Relaxed crystal structures

BaPTe3 (P21/c), relaxed in r2SCAN:
{"group": "P2_1/n", "cell": {"a": 10.923, "b": 8.485, "c": 7.809, "beta": 91.34}, "sites": [["Ba", "4e", 0.2482, 0.4066, 0.9678], ["P", "4e", 0.0579, 0.3972, 0.4549], ["Te", "4e", 0.2647, 0.4985, 0.4163], ["Te", "4e", 0.9622, 0.2892, 0.1914], ["Te", "4e", 0.0425, 0.2019, 0.6815]]}

BaSbTe3 (P212121), relaxed in r2SCAN:
{"group": "P2_12_12_1", "cell": {"a": 18.214, "b": 4.697, "c": 17.238}, "sites": [["Ba", "4a", 0.1683, 0.7608, 0.5381], ["Ba", "4a", 0.4059, 0.7671, 0.3947], ["Sb", "4a", 0.199, 0.2852, 0.2845], ["Sb", "4a", 0.973, 0.2872, 0.3723], ["Te", "4a", 0.307, 0.6699, 0.211], ["Te", "4a", 0.0932, 0.711, 0.3237], ["Te", "4a", 0.1298, 0.2325, 0.1012], ["Te", "4a", 0.2693, 0.2637, 0.4332], ["Te", "4a", 0.027, 0.247, 0.5272], ["Te", "4a", 0.4382, 0.296, 0.2365]]}

BaSbTe3 (P21/c), relaxed in r2SCAN:
{"group": "P2_1/c", "cell": {"a": 16.753, "b": 4.663, "c": 9.539, "beta": 86.93}, "sites": [["Ba", "4e", 0.1659, 0.2609, 0.109], ["Sb", "4e", 0.3913, 0.7518, 0.3795], ["Te", "4e", 0.0004, 0.3012, 0.3788], ["Te", "4e", 0.225, 0.7505, 0.3542], ["Te", "4e", 0.3938, 0.249, 0.0665]]}

BaBiO3 (C2/m), relaxed in HSEsol:
{"group": "I2/m", "cell": {"a": 6.136, "b": 6.078, "c": 8.579, "beta": 90.45}, "sites": [["Ba", "4i", 0.5072, 0, 0.2484], ["Bi", "2a", 0, 0, 0], ["Bi", "2c", 0, 0, 0.5], ["O", "4i", 0.0742, 0, 0.2622], ["O", "8j", 0.2632, 0.2589, 0.959]]}

BaHfTe3 (Pnma), relaxed in r2SCANh:
{"group": "Pnma", "cell": {"a": 9.836, "b": 4.308, "c": 16.082}, "sites": [["Ba", "4c", 0.4392, 0.25, 0.8252], ["Hf", "4c", 0.1636, 0.25, 0.0572], ["Te", "4c", 0.2835, 0.25, 0.2145], ["Te", "4c", 0.1661, 0.25, 0.4937], ["Te", "4c", 0.0233, 0.25, 0.8949]]}

BaThTe3 (Pnma), relaxed in r2SCANh:
{"group": "Pnma", "cell": {"a": 9.873, "b": 4.648, "c": 17.007}, "sites": [["Ba", "4c", 0.4046, 0.25, 0.8085], ["Th", "4c", 0.1875, 0.25, 0.0498], ["Te", "4c", 0.3192, 0.25, 0.2124], ["Te", "4c", 0.1578, 0.25, 0.468], ["Te", "4c", 0.0083, 0.25, 0.8932]]}

LiBaH3 (Pm-3m), relaxed in r2SCANh:
{"group": "Pm-3m", "cell": {"a": 3.993}, "sites": [["Ba", "1a", 0, 0, 0], ["Li", "1b", 0.5, 0.5, 0.5], ["H", "3c", 0, 0.5, 0.5]]}

BaBiSe3 (P212121), relaxed in r2SCANh:
{"group": "P2_12_12_1", "cell": {"a": 17.082, "b": 4.525, "c": 16.225}, "sites": [["Ba", "4a", 0.1695, 0.7565, 0.5332], ["Ba", "4a", 0.4105, 0.7873, 0.3885], ["Bi", "4a", 0.2012, 0.2633, 0.2845], ["Bi", "4a", 0.9694, 0.2651, 0.3762], ["Se", "4a", 0.31, 0.6383, 0.2067], ["Se", "4a", 0.095, 0.6869, 0.3245], ["Se", "4a", 0.1307, 0.2222, 0.0963], ["Se", "4a", 0.2729, 0.2669, 0.4322], ["Se", "4a", 0.0285, 0.2334, 0.5291], ["Se", "4a", 0.4244, 0.341, 0.2322]]}

BaPbS3 (Pnma), relaxed in r2SCAN:
{"group": "Pnma", "cell": {"a": 8.499, "b": 4.114, "c": 14.902}, "sites": [["Ba", "4c", 0.4123, 0.25, 0.824], ["Pb", "4c", 0.1756, 0.25, 0.0595], ["S", "4c", 0.3046, 0.25, 0.2151], ["S", "4c", 0.1443, 0.25, 0.4976], ["S", "4c", 0.0283, 0.25, 0.8951]]}

PbS2 (P-3m1), relaxed in r2SCAN:
{"group": "P-3m1", "cell": {"a": 3.832, "c": 6.052}, "sites": [["Pb", "1a", 0, 0, 0], ["S", "2d", "1/3", "2/3", 0.2524]]}
